Relaxed point defects in CdGaCuS3 (P-4)

Each is one defect in a periodic cell, named by the atoms that it adds and removes. Nearby atoms may have rearranged, and its site needn't be the most stable one. Unless it was free, the lattice is the bulk crystal's, which may come from another functional.

Ga in place of one S atom (Cd16Cu16Ga17S47, charge +1), relaxed in r2SCAN:
96
Lattice="10.9294 0 0 0 10.9294 0 0 0 16.6068" pbc="T T T"
Cd 0.019 0.045 0.028
Cd 2.681 2.679 0
Cd 5.425 5.438 0.009
S 9.356 4.116 1.449
S 6.783 1.34 1.615
S 1.288 6.779 1.64
S 6.762 6.859 1.606
S 9.57 9.565 1.613
S 1.286 1.449 1.707
S 4.065 4.053 1.679
S 4.052 9.564 1.656
Cu 2.924 5.698 2.709
Ga 10.717 2.904 2.798
Cu 8.132 5.463 2.821
Cu 2.725 0.066 2.891
Ga 5.478 2.691 2.92
Ga 5.463 8.232 2.874
Ga 10.914 8.228 2.879
Cu 8.189 10.928 2.87
S 9.541 1.381 4.123
S 9.49 6.859 4.083
S 1.366 9.559 4.149
S 4.131 1.363 4.208
S 6.834 4.091 4.155
Ga 1.382 4.209 4.172
S 4.155 6.835 4.21
S 6.829 9.577 4.157
Cu 0.01 0.055 5.367
Ga 8.172 2.697 5.418
Cu 5.526 5.465 5.435
Ga 2.734 8.213 5.421
Ga 8.19 8.231 5.44
Cu 5.472 10.903 5.428
Ga 2.934 2.881 5.523
Cu 10.714 5.677 5.541
S 1.456 1.394 6.615
S 9.588 4.07 6.642
S 1.446 6.707 6.629
S 9.602 9.582 6.646
S 6.893 1.297 6.697
S 6.906 6.827 6.695
S 4.066 9.56 6.689
S 4.306 4.135 6.855
Cd 0.027 8.148 8.235
Cd 2.713 0.026 8.329
Cd 0.065 2.674 8.265
Cd 8.232 5.433 8.343
Cd 5.472 8.184 8.274
Cd 5.586 2.634 8.387
Cd 2.794 5.396 8.404
Cd 8.253 10.882 8.363
S 9.609 1.379 9.936
S 9.609 6.83 9.927
S 4.129 6.856 9.948
S 1.346 9.523 9.902
S 6.817 9.536 9.934
S 4.113 1.343 9.962
S 1.332 4.066 9.953
S 6.867 4.087 9.975
Ga 2.724 2.707 11.181
Ga 8.233 2.72 11.203
Cu -0.001 5.455 11.22
Cu 5.466 5.455 11.193
Ga 2.731 8.197 11.177
Ga 8.207 8.179 11.163
Cu 0.016 10.904 11.18
Cu 5.473 10.902 11.217
S 4.085 4.084 12.434
S 6.832 6.836 12.442
S 9.564 9.545 12.439
S 1.364 1.343 12.457
S 6.844 1.358 12.453
S 9.568 4.09 12.488
S 1.372 6.834 12.458
S 4.09 9.543 12.469
Cu 0.012 2.716 13.712
Cu 5.437 2.704 13.672
Ga 2.733 5.454 13.707
Ga 8.177 5.467 13.714
Cu 0.009 8.204 13.701
Cu 5.462 8.179 13.71
Ga 2.724 10.909 13.726
Ga 8.198 10.901 13.704
S 6.76 4.132 14.933
S 4.081 1.343 14.979
S 9.565 1.318 14.958
S 1.38 4.101 14.973
S 4.082 6.804 14.982
S 9.547 6.828 14.954
S 1.349 9.581 15.005
S 6.823 9.573 14.974
Cd 8.068 2.643 16.467
Cd 10.873 5.418 16.544
Cd 2.714 8.176 16.599
Cd 8.189 8.191 16.584
Cd 5.423 10.889 16.598

Ga in place of one S atom (Cd16Cu16Ga17S47, charge +3), relaxed in r2SCAN:
96
Lattice="10.9294 0 0 0 10.9294 0 0 0 16.6068" pbc="T T T"
S 9.479 4.102 1.548
S 1.342 1.382 1.636
S 6.798 1.375 1.623
S 4.056 4.068 1.643
S 6.793 6.852 1.611
S 4.087 9.539 1.628
S 9.554 9.604 1.602
S 1.248 6.791 1.65
Cu 3.014 5.771 2.64
Ga 10.687 2.577 2.678
Cu 8.165 5.465 2.82
Cu 2.694 10.904 2.836
Cu 8.175 0.015 2.881
Ga 5.496 2.762 2.881
Ga 5.494 8.233 2.871
Ga 10.889 8.295 2.875
Ga 1.009 4.827 3.695
S 4.117 1.319 4.087
S 6.845 4.112 4.147
S 9.483 6.899 4.083
S 9.544 1.349 4.181
S 4.152 6.866 4.208
S 1.37 9.562 4.155
S 6.827 9.595 4.171
Cu 5.456 0.013 5.429
Ga 8.17 2.751 5.444
Cu 5.524 5.473 5.396
Ga 2.74 8.232 5.448
Cu 10.924 10.91 5.374
Ga 8.152 8.241 5.49
Cu 10.698 5.769 5.567
Ga 3.162 2.362 5.8
S 9.593 4.113 6.644
S 1.394 1.342 6.656
S 6.858 1.358 6.688
S 4.134 4.13 6.689
S 1.439 6.767 6.669
S 6.859 6.81 6.698
S 4.064 9.599 6.697
S 9.557 9.586 6.681
Cd 0.024 2.743 8.312
Cd 5.464 8.201 8.295
Cd 10.919 8.171 8.279
Cd 5.541 2.729 8.36
Cd 2.74 5.414 8.424
Cd 8.22 5.462 8.366
Cd 2.707 10.882 8.424
Cd 8.203 10.92 8.378
S 4.111 1.382 9.93
S 9.59 1.389 9.932
S 4.117 6.847 9.934
S 9.591 6.838 9.947
S 6.801 9.552 9.939
S 1.329 4.076 9.976
S 6.839 4.111 9.964
S 1.308 9.515 9.952
Ga 2.728 2.713 11.197
Ga 8.208 2.73 11.193
Cu 5.45 5.469 11.199
Cu 10.913 5.464 11.228
Ga 2.721 8.182 11.186
Ga 8.187 8.195 11.172
Cu 5.454 10.928 11.193
Cu 10.915 10.927 11.195
S 6.825 1.369 12.441
S 4.093 4.09 12.442
S 6.815 6.842 12.441
S 4.087 9.553 12.441
S 9.548 9.559 12.444
S 1.36 1.347 12.452
S 9.55 4.097 12.472
S 1.36 6.829 12.459
Cu 5.449 2.72 13.678
Cu 10.921 2.717 13.678
Ga 2.73 5.46 13.693
Ga 8.17 5.477 13.696
Cu 5.45 8.195 13.685
Cu 10.917 8.197 13.679
Ga 2.726 10.91 13.704
Ga 8.177 10.917 13.695
S 9.552 1.344 14.949
S 1.365 4.096 14.94
S 6.774 4.138 14.944
S 4.091 1.337 14.963
S 4.091 6.804 14.961
S 9.533 6.836 14.951
S 1.36 9.551 14.97
S 6.807 9.579 14.96
Cd 2.708 2.714 16.53
Cd 8.089 2.682 16.477
Cd 10.878 5.425 16.481
Cd 10.926 10.924 16.543
Cd 5.442 5.471 16.593
Cd 2.756 8.193 16.551
Cd 8.172 8.209 16.561
Cd 5.443 10.91 16.584

Ga in place of one S atom (Cd16Cu16Ga17S47, charge -1), relaxed in r2SCAN:
96
Lattice="10.9294 0 0 0 10.9294 0 0 0 16.6068" pbc="T T T"
Cd 2.685 2.688 0.029
Cd 10.844 5.399 0.004
Cd 5.381 5.419 0.061
S 9.459 4.027 1.525
S 1.283 6.9 1.534
S 1.322 1.278 1.572
S 6.744 1.388 1.589
S 6.778 6.818 1.626
S 4.086 9.532 1.62
S 9.528 9.556 1.6
S 3.984 4.103 1.735
Cu 2.829 5.809 2.75
Cu 8.137 0.013 2.816
Cu 8.186 5.42 2.817
Cu 2.738 0.019 2.865
Ga 5.425 2.706 2.932
Ga 0.049 2.77 2.921
Ga 5.481 8.229 2.883
Ga 10.898 8.227 2.875
S 9.508 1.307 4.1
S 6.828 4.088 4.149
Ga 1.331 4.422 4.149
S 9.477 6.89 4.107
S 1.358 9.562 4.146
S 6.818 9.596 4.149
S 4.146 1.298 4.177
S 4.155 6.892 4.212
Ga 2.707 2.804 5.321
Cu 5.512 0.016 5.433
Cu 10.911 0.023 5.368
Ga 8.236 2.707 5.37
Cu 5.472 5.436 5.423
Ga 8.16 8.235 5.426
Cu 10.868 5.803 5.492
Ga 2.735 8.247 5.454
S 9.651 4.145 6.559
S 1.401 1.294 6.673
S 6.905 1.371 6.694
S 6.875 6.804 6.678
S 4.103 9.607 6.699
S 9.544 9.582 6.666
S 4.181 4.092 6.755
S 1.426 6.912 6.788
Cd 0.035 2.701 8.201
Cd 2.715 0.013 8.349
Cd 5.514 2.723 8.306
Cd 2.788 5.41 8.328
Cd 8.263 5.418 8.273
Cd 5.46 8.17 8.252
Cd 10.908 8.266 8.324
Cd 8.217 10.925 8.341
S 4.123 1.38 9.948
S 9.598 1.403 9.924
S 1.325 4.078 9.916
S 6.865 4.102 9.939
S 4.121 6.849 9.943
S 9.575 6.835 9.928
S 6.806 9.539 9.919
S 1.358 9.565 9.987
Ga 2.717 2.734 11.15
Cu 10.911 0.016 11.204
Ga 8.215 2.734 11.178
Cu 10.914 5.448 11.19
Cu 5.468 5.452 11.179
Ga 2.737 8.185 11.185
Ga 8.174 8.176 11.156
Cu 5.461 10.911 11.188
S 1.361 1.387 12.45
S 6.83 1.366 12.435
S 4.076 4.095 12.43
S 1.365 6.813 12.444
S 9.532 9.549 12.428
S 9.549 4.097 12.48
S 6.815 6.835 12.45
S 4.097 9.554 12.463
Ga 2.723 0.011 13.7
Cu 5.44 2.72 13.668
Cu 10.927 2.735 13.721
Ga 2.716 5.446 13.72
Ga 8.162 5.465 13.726
Cu 5.452 8.185 13.719
Cu 10.902 8.177 13.662
Ga 8.171 10.909 13.701
S 9.53 1.329 14.939
S 1.34 9.576 14.907
S 4.079 1.357 14.965
S 1.368 4.11 14.992
S 6.749 4.138 14.952
S 4.086 6.789 14.977
S 9.544 6.81 14.957
S 6.816 9.573 14.979
Cd 8.117 2.707 16.523
Cd 2.713 8.233 16.537
Cd 8.169 8.16 16.596
Cd 5.419 10.911 16.598
Cd 10.897 10.899 16.564

Ga in place of one S atom (Cd16Cu16Ga17S47, charge -3), loosely relaxed in r2SCAN:
96
Lattice="10.9294 0 0 0 10.9294 0 0 0 16.6068" pbc="T T T"
Cd 2.731 2.721 0.046
Cd 5.473 5.459 0.005
Cd 0.005 10.928 0.045
S 1.351 6.789 1.541
S 6.823 1.353 1.562
S 4.143 4.091 1.61
S 9.569 4.086 1.604
S 6.804 6.836 1.632
S 9.567 9.509 1.6
S 4.088 9.572 1.618
S 1.342 1.369 1.657
Cu 2.739 5.464 2.838
Ga 10.917 8.106 2.849
Cu 8.153 10.856 2.829
Cu 2.744 0.021 2.927
Ga 5.476 2.687 2.886
Ga 0.022 2.771 2.937
Cu 8.185 5.442 2.866
Ga 5.43 8.202 2.881
S 9.456 1.39 4.047
S 4.126 1.408 4.143
S 1.384 4.149 4.115
S 6.831 4.087 4.127
S 4.074 6.836 4.121
S 9.534 6.794 4.144
S 1.309 9.488 4.07
S 6.798 9.538 4.145
Cu 10.661 10.754 5.178
Cu 5.474 5.493 5.342
Cu 10.895 5.415 5.39
Ga 8.109 8.107 5.429
Ga 2.714 8.221 5.444
Cu 5.409 10.904 5.384
Ga 8.203 2.748 5.46
Ga 2.623 2.668 5.667
Ga 1.188 0.972 6.479
S 9.425 9.494 6.633
S 6.828 1.341 6.671
S 9.588 4.049 6.707
S 4.141 4.219 6.682
S 1.362 6.805 6.666
S 6.815 6.759 6.714
S 3.996 9.626 6.694
Cd 5.412 2.748 8.243
Cd 0.078 8.318 8.223
Cd 5.415 8.264 8.203
Cd 8.275 0.088 8.319
Cd 0.359 2.552 8.259
Cd 2.728 5.449 8.338
Cd 8.271 5.42 8.319
Cd 2.591 0.372 8.457
S 6.827 4.087 9.937
S 4.139 6.866 9.939
S 9.623 6.891 9.906
S 6.841 9.562 9.898
S 9.596 1.437 9.979
S 1.379 4.156 10.045
S 1.388 9.527 10.002
S 4.249 1.453 10.093
Ga 8.219 8.217 11.132
Cu 10.928 0.005 11.184
Ga 8.181 2.718 11.179
Ga 2.792 2.8 11.205
Cu 5.483 5.478 11.177
Cu 10.906 5.522 11.227
Ga 2.742 8.175 11.186
Cu 5.535 10.874 11.241
S 1.403 1.389 12.44
S 6.861 6.851 12.438
S 6.842 1.366 12.521
S 4.147 4.143 12.516
S 9.558 4.104 12.461
S 1.39 6.838 12.518
S 4.111 9.548 12.476
S 9.569 9.562 12.47
Ga 2.742 0.014 13.701
Ga 8.227 0.005 13.735
Cu 0.017 2.735 13.682
Cu 5.482 2.742 13.746
Ga 8.21 5.479 13.705
Cu 0.007 8.212 13.727
Cu 5.493 8.192 13.705
Ga 2.756 5.478 13.756
S 9.609 1.345 14.98
S 4.083 1.361 14.984
S 1.399 4.085 14.975
S 6.863 4.135 14.988
S 4.121 6.837 15.001
S 9.567 6.816 14.978
S 1.37 9.615 14.981
S 6.843 9.585 14.979
Cd 8.22 2.716 16.591
Cd 10.915 5.41 16.57
Cd 2.718 8.216 16.595
Cd 8.172 8.173 16.593
Cd 5.44 10.921 16.592

Ga in place of one S atom (Cd16Cu16Ga17S47, charge -2, atomic moments summing to 0.6 μB), relaxed in r2SCAN:
96
Lattice="10.9294 0 0 0 10.9294 0 0 0 16.6068" pbc="T T T"
Cd 5.454 0.001 0
Cd 2.749 2.73 0.048
Cd 5.481 5.47 0.009
Cd 10.923 10.924 0.034
S 1.352 6.789 1.534
S 1.339 1.375 1.646
S 6.84 1.35 1.59
S 4.156 4.101 1.628
S 9.566 4.092 1.607
S 6.805 6.849 1.648
S 9.559 9.514 1.613
S 4.091 9.576 1.619
Cu 2.765 5.503 2.833
Ga 10.908 8.093 2.831
Cu 2.748 0.035 2.903
Ga 5.505 2.706 2.894
Ga 0.019 2.776 2.913
Cu 8.189 5.45 2.867
Ga 5.434 8.22 2.888
Cu 8.164 10.864 2.866
S 1.319 9.473 4.033
S 4.126 1.432 4.127
S 9.503 1.381 4.078
S 1.384 4.176 4.089
S 6.861 4.092 4.164
S 9.535 6.794 4.161
S 4.083 6.868 4.155
S 6.788 9.552 4.177
Cu 10.664 10.688 5.161
Cu 5.486 5.501 5.349
Cu 10.899 5.413 5.398
Ga 8.124 8.13 5.434
Cu 5.388 10.927 5.391
Ga 8.228 2.734 5.471
Ga 2.699 8.243 5.453
Ga 2.627 2.747 5.585
Ga 1.3 0.927 6.364
S 6.842 1.338 6.671
S 9.651 3.997 6.74
S 4.143 4.217 6.674
S 1.374 6.803 6.67
S 6.832 6.775 6.725
S 9.437 9.505 6.663
S 3.934 9.693 6.731
Cd 5.419 2.741 8.234
Cd 0.035 8.244 8.236
Cd 5.411 8.294 8.19
Cd 8.256 0.079 8.344
Cd 0.438 2.498 8.254
Cd 8.276 5.388 8.302
Cd 2.757 5.464 8.348
Cd 2.417 0.293 8.554
S 6.818 4.077 9.925
S 4.154 6.883 9.935
S 9.593 6.859 9.915
S 6.83 9.568 9.908
S 4.19 1.421 10.027
S 9.605 1.442 9.96
S 1.377 4.158 10.025
S 1.317 9.468 10.045
Ga 8.201 8.206 11.135
Cu 10.906 0.023 11.207
Ga 8.197 2.731 11.17
Ga 2.787 2.799 11.196
Cu 5.487 5.477 11.173
Cu 10.909 5.515 11.231
Ga 2.754 8.167 11.206
Cu 5.515 10.91 11.222
S 1.404 1.39 12.436
S 6.848 6.85 12.446
S 6.849 1.374 12.492
S 4.147 4.134 12.498
S 9.561 4.101 12.467
S 1.39 6.831 12.518
S 4.105 9.563 12.472
S 9.55 9.554 12.463
Ga 2.743 0.023 13.71
Cu 0.014 2.726 13.685
Cu 5.487 2.74 13.732
Ga 8.204 5.477 13.704
Cu 0 8.21 13.72
Cu 5.481 8.199 13.705
Ga 8.209 10.928 13.725
Ga 2.757 5.464 13.752
S 9.587 1.343 14.972
S 4.097 1.365 14.986
S 1.402 4.076 14.973
S 6.857 4.134 14.984
S 4.118 6.828 14.994
S 9.559 6.817 14.974
S 1.371 9.613 14.973
S 6.834 9.586 14.982
Cd 8.209 2.716 16.588
Cd 10.915 5.41 16.56
Cd 2.726 8.219 16.585
Cd 8.172 8.178 16.594

Ga in place of one Cu atom (Cd16Cu15Ga17S48, charge +2), loosely relaxed in r2SCAN:
96
Lattice="10.9294 0 0 0 10.9294 0 0 0 16.6068" pbc="T T T"
Cd 5.468 -0.001 -0.001
S 1.363 1.356 1.605
S 6.835 1.369 1.635
S 4.117 4.1 1.637
S 9.571 4.088 1.641
S 1.359 6.841 1.641
S 6.814 6.831 1.637
S 4.095 9.561 1.633
S 9.565 9.573 1.605
Ga 0.065 2.765 2.806
Ga 10.865 8.165 2.806
Cu 2.75 0.027 2.856
Ga 5.477 2.735 2.86
Cu 2.739 5.466 2.875
Cu 8.192 5.465 2.874
Ga 5.454 8.197 2.86
Cu 8.187 10.91 2.864
S 4.108 1.365 4.149
S 9.575 1.351 4.139
S 1.36 4.103 4.149
S 9.568 6.827 4.148
S 1.356 9.58 4.136
S 6.824 9.564 4.149
S 6.845 4.087 4.16
S 4.087 6.845 4.16
Ga 0.001 0 5.407
Cu 5.466 0 5.375
Ga 2.762 2.758 5.366
Cu 0 5.467 5.374
Cu 5.464 5.465 5.373
Ga 8.168 8.171 5.368
Ga 8.159 2.76 5.494
Ga 2.769 8.17 5.494
S 1.371 1.316 6.683
S 6.849 1.328 6.679
S 4.061 4.111 6.661
S 9.554 4.121 6.669
S 1.375 6.809 6.67
S 6.868 6.818 6.661
S 4.081 9.601 6.677
S 9.56 9.615 6.682
Cd 5.456 2.741 8.272
Cd 10.872 2.764 8.325
Cd 0.055 8.163 8.325
Cd 5.472 8.186 8.272
Cd 8.16 0.068 8.423
Cd 2.739 5.463 8.362
Cd 8.19 5.466 8.361
Cd 2.77 10.859 8.423
S 4.117 1.393 9.93
S 1.348 4.079 9.931
S 6.803 4.081 9.932
S 4.124 6.85 9.933
S 9.579 6.852 9.932
S 6.809 9.538 9.929
S 9.595 1.383 9.976
S 1.331 9.545 9.975
Cu -0.001 -0.001 11.243
Cu 5.463 0 11.184
Ga 2.728 2.729 11.197
Ga 8.184 2.746 11.202
Cu 5.463 5.464 11.198
Cu 10.928 5.464 11.189
Ga 2.743 8.184 11.203
Ga 8.197 8.2 11.197
S 6.822 1.369 12.449
S 4.106 9.559 12.45
S 1.372 1.372 12.472
S 4.095 4.095 12.453
S 9.56 4.105 12.456
S 1.366 6.825 12.454
S 6.832 6.832 12.452
S 9.555 9.556 12.471
Ga 8.18 0 13.72
Cu 5.464 2.736 13.7
Cu 10.927 2.742 13.705
Ga 2.73 5.459 13.722
Ga 8.196 5.47 13.723
Cu 0 8.187 13.705
Cu 5.464 8.191 13.701
Ga 2.748 10.928 13.72
S 4.113 1.346 14.975
S 9.554 1.354 14.962
S 1.366 4.113 14.983
S 6.83 4.116 14.972
S 4.098 6.81 14.971
S 9.562 6.814 14.983
S 1.375 9.573 14.961
S 6.818 9.579 14.974
Cd 2.761 2.742 16.572
Cd 8.195 2.733 16.573
Cd 0 5.464 16.597
Cd 5.466 5.465 16.592
Cd 2.736 8.196 16.572
Cd 8.17 8.186 16.573
Cd 0.001 10.928 16.555

Ga in place of one Cu atom (Cd16Cu15Ga17S48, charge +1, atomic moments summing to 0.7 μB), loosely relaxed in r2SCAN:
96
Lattice="10.9294 0 0 0 10.9294 0 0 0 16.6068" pbc="T T T"
S 1.357 1.366 1.615
S 6.838 1.357 1.619
S 4.12 4.095 1.628
S 9.569 4.102 1.614
S 1.36 6.826 1.615
S 6.809 6.836 1.629
S 4.093 9.572 1.617
S 9.573 9.564 1.613
Ga 0.041 2.775 2.818
Ga 10.887 8.154 2.817
Cu 2.743 0.03 2.871
Ga 5.483 2.722 2.851
Cu 2.738 5.463 2.869
Cu 8.192 5.466 2.866
Ga 5.447 8.209 2.852
Cu 8.189 10.9 2.872
S 4.115 1.381 4.145
S 9.558 1.383 4.121
S 1.369 4.106 4.144
S 6.84 4.086 4.139
S 4.09 6.845 4.141
S 9.558 6.824 4.144
S 1.371 9.546 4.119
S 6.814 9.551 4.145
Cu 5.466 5.464 5.344
Cu 5.464 0.001 5.375
Ga 2.824 2.82 5.403
Cu -0.001 5.466 5.371
Ga 8.104 8.112 5.403
Ga 0.001 0 5.515
Ga 8.165 2.762 5.475
Ga 2.764 8.168 5.475
S 6.853 1.333 6.674
S 1.476 1.428 6.705
S 9.55 4.125 6.672
S 4.127 4.176 6.688
S 1.38 6.803 6.672
S 6.803 6.753 6.687
S 9.452 9.504 6.705
S 4.078 9.595 6.675
Cd 5.461 2.74 8.269
Cd 10.898 2.758 8.309
Cd 0.03 8.172 8.306
Cd 5.468 8.187 8.271
Cd 8.173 0.04 8.404
Cd 2.743 5.465 8.362
Cd 8.187 5.464 8.361
Cd 2.755 10.891 8.401
S 4.127 1.391 9.939
S 1.349 4.086 9.943
S 6.809 4.072 9.943
S 9.581 6.843 9.94
S 4.12 6.857 9.946
S 6.803 9.535 9.941
S 9.594 1.386 9.969
S 1.335 9.544 9.966
Cu 5.464 -0.001 11.192
Ga 2.735 2.733 11.187
Ga 8.19 2.74 11.202
Cu -0.001 5.465 11.197
Cu 5.464 5.463 11.193
Ga 2.736 8.19 11.203
Ga 8.195 8.193 11.188
Cu 0 10.927 11.234
S 1.376 1.374 12.461
S 6.827 1.366 12.457
S 4.099 4.095 12.454
S 9.561 4.101 12.462
S 1.366 6.829 12.462
S 6.83 6.831 12.453
S 4.101 9.563 12.457
S 9.555 9.552 12.462
Ga 2.742 0.004 13.719
Cu 0.001 2.737 13.703
Cu 5.465 2.735 13.704
Ga 2.733 5.458 13.718
Ga 8.197 5.472 13.72
Cu 5.464 8.193 13.699
Cu 10.928 8.192 13.708
Ga 8.186 10.923 13.716
S 9.558 1.348 14.96
S 4.105 1.35 14.974
S 1.372 4.108 14.974
S 6.831 4.119 14.969
S 4.097 6.811 14.968
S 9.555 6.821 14.978
S 1.369 9.582 14.963
S 6.823 9.577 14.971
Cd -0.001 0.003 16.576
Cd 5.467 0 16.599
Cd 2.753 2.74 16.583
Cd 8.195 2.73 16.572
Cd -0.001 5.464 16.581
Cd 5.464 5.466 16.594
Cd 2.732 8.2 16.573
Cd 8.174 8.192 16.584

Ga in place of one Cd atom (Cd15Cu16Ga17S48, charge +1), loosely relaxed in r2SCAN:
96
Lattice="10.9294 0 0 0 10.9294 0 0 0 16.6068" pbc="T T T"
Cd 5.465 0.004 0.003
Cd 8.187 2.753 0.023
Cd -0.001 5.468 0.003
Cd 5.466 5.467 0.004
Cd 2.74 8.179 0.022
S 1.248 1.267 1.475
S 9.683 9.667 1.473
S 6.812 1.371 1.627
S 4.1 4.087 1.623
S 9.58 4.1 1.637
S 1.349 6.833 1.639
S 6.83 6.848 1.625
S 4.117 9.563 1.624
Cu 2.691 0.013 2.807
Cu 8.247 10.92 2.806
Ga 5.456 2.73 2.887
Ga 10.894 2.698 2.87
Cu 2.737 5.465 2.877
Cu 8.194 5.468 2.876
Ga 0.033 8.234 2.87
Ga 5.472 8.206 2.886
S 9.556 1.35 4.149
S 4.061 1.357 4.112
S 1.365 4.051 4.106
S 6.826 4.095 4.147
S 4.103 6.841 4.147
S 9.562 6.882 4.108
S 1.373 9.583 4.147
S 6.868 9.578 4.11
Cu 5.465 0.003 5.332
Cu -0.001 5.467 5.313
Cu 0.001 0.001 5.39
Ga 2.724 2.715 5.432
Ga 8.186 2.733 5.433
Cu 5.464 5.467 5.379
Ga 2.742 8.203 5.433
Ga 8.202 8.22 5.432
S 9.545 4.138 6.642
S 1.385 6.795 6.642
S 1.386 1.341 6.686
S 6.837 1.339 6.66
S 4.07 4.114 6.663
S 6.86 6.819 6.663
S 4.094 9.594 6.659
S 9.543 9.592 6.686
Cd 2.754 0.004 8.35
Cd 5.46 2.73 8.265
Cd 10.926 2.754 8.254
Cd 2.729 5.469 8.342
Cd 8.202 5.465 8.342
Cd 0.003 8.178 8.254
Cd 5.469 8.202 8.265
Cd 8.177 0 8.35
S 9.587 1.388 9.925
S 6.817 4.074 9.943
S 4.111 6.861 9.946
S 1.34 9.547 9.923
S 4.131 1.384 9.968
S 1.334 4.096 9.952
S 9.595 6.839 9.953
S 6.797 9.55 9.967
Cu 0 0.002 11.181
Ga 2.729 2.747 11.178
Ga 8.214 2.729 11.178
Cu -0.001 5.466 11.244
Cu 5.464 5.466 11.19
Ga 2.713 8.209 11.178
Ga 8.198 8.189 11.177
Cu 5.465 0.002 11.256
S 1.348 1.375 12.461
S 6.879 1.369 12.506
S 4.093 4.105 12.465
S 9.573 4.062 12.5
S 6.835 6.829 12.465
S 1.357 6.871 12.498
S 4.052 9.565 12.504
S 9.582 9.557 12.46
Ga 2.697 0.035 13.736
Cu 5.466 2.738 13.706
Ga 2.727 5.475 13.724
Ga 8.202 5.46 13.724
Cu 5.464 8.195 13.706
Ga 8.232 10.895 13.737
Cu 10.919 2.694 13.771
Cu 0.009 8.239 13.766
S 4.098 1.346 14.973
S 1.368 4.12 14.987
S 6.843 4.106 14.988
S 4.088 6.826 14.989
S 9.56 6.815 14.986
S 6.83 9.586 14.974
S 9.656 1.256 15.138
S 1.272 9.677 15.139
Ga 0.001 0.004 16.601
Cd 2.75 2.739 16.58
Cd 8.179 8.195 16.581

Ga in place of one Cd atom (Cd15Cu16Ga17S48, charge -1), loosely relaxed in r2SCAN:
96
Lattice="10.9294 0 0 0 10.9294 0 0 0 16.6068" pbc="T T T"
Cd 0.044 0.034 0.014
Cd 8.195 2.735 0.016
Ga 2.701 2.783 0.017
Cd 5.42 5.424 0.015
Cd 8.19 8.201 0.002
S 6.813 1.367 1.643
S 9.592 4.092 1.64
S 1.35 6.827 1.625
S 6.817 6.82 1.625
S 4.122 9.561 1.624
S 9.581 9.568 1.623
S 1.321 1.323 1.73
S 4.165 4.13 1.74
Ga 10.907 2.693 2.918
Ga 5.506 2.767 2.928
Cu 2.728 5.47 2.899
Cu 8.205 5.463 2.883
Ga 0.005 8.205 2.872
Ga 5.468 8.186 2.874
Cu 2.751 10.92 2.9
Cu 8.198 10.928 2.885
S 4.123 1.373 4.17
S 9.528 1.362 4.203
S 1.353 4.088 4.165
S 6.879 4.105 4.208
S 4.1 6.847 4.173
S 9.571 6.838 4.151
S 1.37 9.548 4.169
S 6.832 9.551 4.153
Ga 2.736 2.73 5.418
Cu 5.471 5.473 5.392
Cu 10.926 5.467 5.388
Ga 2.732 8.198 5.449
Ga 8.202 8.195 5.424
Cu 0 10.919 5.391
Cu 5.477 10.922 5.39
Ga 8.204 2.733 5.491
S 1.391 1.344 6.667
S 6.836 1.336 6.708
S 4.076 4.121 6.666
S 9.568 4.13 6.71
S 1.383 6.801 6.685
S 6.864 6.812 6.677
S 4.084 9.593 6.684
S 9.535 9.582 6.677
Cd 2.743 0.02 8.34
Cd 0.018 2.723 8.269
Cd 5.447 2.738 8.264
Cd 2.724 5.446 8.34
Cd 5.473 8.2 8.252
Cd 10.923 8.194 8.254
Cd 8.201 5.471 8.354
Cd 8.194 10.922 8.353
S 4.12 1.393 9.945
S 9.585 1.381 9.926
S 1.34 4.08 9.946
S 6.801 4.083 9.922
S 4.128 6.837 9.9
S 9.577 6.865 9.939
S 6.805 9.543 9.939
S 1.336 9.563 9.899
Ga 2.734 8.203 11.12
Cu 5.466 0.003 11.2
Ga 2.728 2.737 11.192
Ga 8.189 2.732 11.162
Cu 5.47 5.475 11.184
Cu 10.917 5.47 11.191
Ga 8.188 8.205 11.19
Cu 10.919 10.919 11.184
S 1.372 1.345 12.434
S 6.838 1.372 12.445
S 4.092 4.117 12.438
S 9.541 4.096 12.434
S 1.36 6.878 12.402
S 4.104 9.524 12.414
S 6.836 6.833 12.461
S 9.548 9.567 12.463
Ga 8.182 0.007 13.736
Cu 5.462 2.744 13.697
Cu 10.912 2.711 13.677
Ga 2.698 5.5 13.677
Ga 8.203 5.462 13.733
Cu 5.463 8.196 13.72
Cu 10.926 8.197 13.714
Ga 2.761 10.901 13.689
S 1.321 4.153 14.844
S 4.086 1.347 14.899
S 9.558 1.351 14.985
S 6.832 4.111 14.981
S 4.09 6.806 14.971
S 9.561 6.813 14.99
S 1.37 9.581 14.969
S 6.818 9.592 14.993
Cd 5.412 0.067 16.582
Cd 0.045 5.413 16.578
Cd 2.733 8.198 16.596
